Relaxed crystal structures

CoNiGe (Pnma), relaxed in r2SCAN:
{"group": "Pnma", "cell": {"a": 5.009, "b": 3.845, "c": 7.236}, "sites": [["Co", "4c", 0.0364, 0.25, 0.2219], ["Ni", "4c", 0.1827, 0.25, 0.563], ["Ge", "4c", 0.7094, 0.25, 0.6083]]}

FeNiGe (Cmcm), relaxed in r2SCAN:
{"group": "Cmcm", "cell": {"a": 4.153, "b": 6.899, "c": 5.074}, "sites": [["Fe", "4a", 0, 0, 0], ["Ni", "4c", 0, 0.3318, 0.25], ["Ge", "4c", 0, 0.6709, 0.25]]}

FeNiGe (Pnma), no spin, relaxed in r2SCAN:
{"group": "Pnma", "cell": {"a": 5.034, "b": 3.768, "c": 7.195}, "sites": [["Fe", "4c", 0.037, 0.25, 0.2159], ["Ni", "4c", 0.1751, 0.25, 0.5647], ["Ge", "4c", 0.7088, 0.25, 0.6089]]}

FeNi2Ge3 (Pnma), relaxed in r2SCAN:
{"group": "Pnma", "cell": {"a": 5.476, "b": 9.915, "c": 5.936}, "sites": [["Fe", "4c", 0.0048, 0.25, 0.1885], ["Ni", "8d", 0.0045, 0.5792, 0.1923], ["Ge", "4c", 0.1909, 0.25, 0.5802], ["Ge", "8d", 0.1897, 0.5842, 0.5734]]}

FeNi2Ge3 (Pnma), relaxed in PBEsol:
{"group": "Pnma", "cell": {"a": 5.383, "b": 9.853, "c": 5.888}, "sites": [["Fe", "4c", 0.0065, 0.25, 0.194], ["Ni", "8d", 0.0048, 0.5816, 0.1907], ["Ge", "4c", 0.192, 0.25, 0.5736], ["Ge", "8d", 0.1892, 0.5859, 0.58]]}

VNiGe (Pnma), relaxed in PBEsol:
{"group": "Pnma", "cell": {"a": 5.996, "b": 3.608, "c": 7.003}, "sites": [["V", "4c", 0.0288, 0.25, 0.1696], ["Ni", "4c", 0.1472, 0.25, 0.5583], ["Ge", "4c", 0.7647, 0.25, 0.6299]]}

FeNi2Ge2 (Cm), relaxed in r2SCAN:
{"group": "Cm", "cell": {"a": 8.72, "b": 4.917, "c": 6.865, "beta": 115.07}, "sites": [["Fe", "4b", 0.3558, 0.2497, 0.3137], ["Ni", "2a", 0.5949, 0, 0.2921], ["Ni", "2a", 0.3929, 0, 0.6812], ["Ni", "4b", 0.6383, 0.2473, 0.675], ["Ge", "2a", 0.1191, 0, 0.3517], ["Ge", "2a", 0.8729, 0, 0.6397], ["Ge", "2a", 0.3226, 0, 0.9825], ["Ge", "2a", 0.6619, 0, -0.0109]]}

FeNi3Ge4 (R3), relaxed in r2SCAN:
{"group": "R3", "cell": {"a": 6.587, "c": 8.113}, "sites": [["Fe", "3a", 0, 0, 0.138], ["Ni", "9b", 0.3521, 0.4314, 0.2876], ["Ge", "3a", 0, 0, 0.8436], ["Ge", "9b", 0.2862, 0.8919, 0.0507]]}

FeNi3Ge3As (Pm), relaxed in r2SCAN:
{"group": "Pm", "cell": {"a": 5.375, "b": 3.399, "c": 5.884, "beta": 89.93}, "sites": [["Fe", "1a", 0.005, 0, 0.195], ["Ni", "1b", 0.5018, 0.5, 0.6932], ["Ni", "1b", 0.9994, 0.5, 0.8027], ["Ni", "1a", 0.5088, 0, 0.3038], ["Ge", "1a", 0.1995, 0, 0.5835], ["Ge", "1b", 0.3103, 0.5, 0.0791], ["As", "1b", 0.8128, 0.5, 0.4194], ["Ge", "1a", 0.6947, 0, 0.9181]]}

FeNi3Ge4 (Pm), relaxed in PBEsol:
{"group": "Pm", "cell": {"a": 5.398, "b": 3.265, "c": 5.91, "beta": 89.97}, "sites": [["Fe", "1a", 0.005, 0, 0.19], ["Ni", "1b", 0.4951, 0.5, 0.6911], ["Ni", "1b", 0.9966, 0.5, 0.8068], ["Ni", "1a", 0.5063, 0, 0.3071], ["Ge", "1a", 0.1865, 0, 0.5712], ["Ge", "1b", 0.3043, 0.5, 0.0789], ["Ge", "1b", 0.8118, 0.5, 0.4204], ["Ge", "1a", 0.6939, 0, 0.9225]]}

FeNi3GaGe3 (Pm), relaxed in PBEsol:
{"group": "Pm", "cell": {"a": 5.47, "b": 3.193, "c": 5.959, "beta": 90.08}, "sites": [["Fe", "1a", 0.005, 0, 0.19], ["Ni", "1b", 0.5033, 0.5, 0.6945], ["Ni", "1b", 0.9917, 0.5, 0.8158], ["Ni", "1a", 0.5115, 0, 0.3059], ["Ga", "1a", 0.1937, 0, 0.5744], ["Ge", "1b", 0.3046, 0.5, 0.0761], ["Ge", "1b", 0.8198, 0.5, 0.4309], ["Ge", "1a", 0.6945, 0, 0.9283]]}

FeNi2Ge3 (Pnma), relaxed in r2SCAN:
{"group": "Pnma", "cell": {"a": 16.069, "b": 3.391, "c": 5.929}, "sites": [["Fe", "4c", 0.0016, 0.25, 0.1914], ["Ni", "4c", 0.333, 0.25, 0.198], ["Ni", "4c", 0.6705, 0.25, 0.1971], ["Ge", "4c", 0.0643, 0.25, 0.5779], ["Ge", "4c", 0.397, 0.25, 0.5828], ["Ge", "4c", 0.731, 0.25, 0.5809]]}

FeNi2Ge2As (Pnma), relaxed in r2SCAN:
{"group": "Pnma", "cell": {"a": 16.152, "b": 3.411, "c": 5.913}, "sites": [["Fe", "4c", 0.0009, 0.25, 0.2001], ["Ni", "4c", 0.3344, 0.25, 0.1972], ["Ni", "4c", 0.6691, 0.25, 0.1994], ["As", "4c", 0.0682, 0.25, 0.5798], ["Ge", "4c", 0.3965, 0.25, 0.5795], ["Ge", "4c", 0.7316, 0.25, 0.5823]]}

FeNi2Ge2As (Pnma), relaxed in PBEsol:
{"group": "Pnma", "cell": {"a": 16.338, "b": 3.278, "c": 5.848}, "sites": [["Fe", "4c", 0.0005, 0.25, 0.2005], ["Ni", "4c", 0.3365, 0.25, 0.1897], ["Ni", "4c", 0.6671, 0.25, 0.1906], ["As", "4c", 0.0627, 0.25, 0.5765], ["Ge", "4c", 0.3987, 0.25, 0.5765], ["Ge", "4c", 0.7312, 0.25, 0.5792]]}

FeNi2Ge2As (Pnma), relaxed in r2SCAN:
{"group": "Pnma", "cell": {"a": 15.786, "b": 3.453, "c": 6.007}, "sites": [["Fe", "4c", 0.0017, 0.25, 0.191], ["Ni", "4c", 0.3335, 0.25, 0.2103], ["Ni", "4c", 0.6687, 0.25, 0.2102], ["Ge", "4c", 0.0648, 0.25, 0.5756], ["As", "4c", 0.3983, 0.25, 0.5816], ["Ge", "4c", 0.7373, 0.25, 0.5852]]}
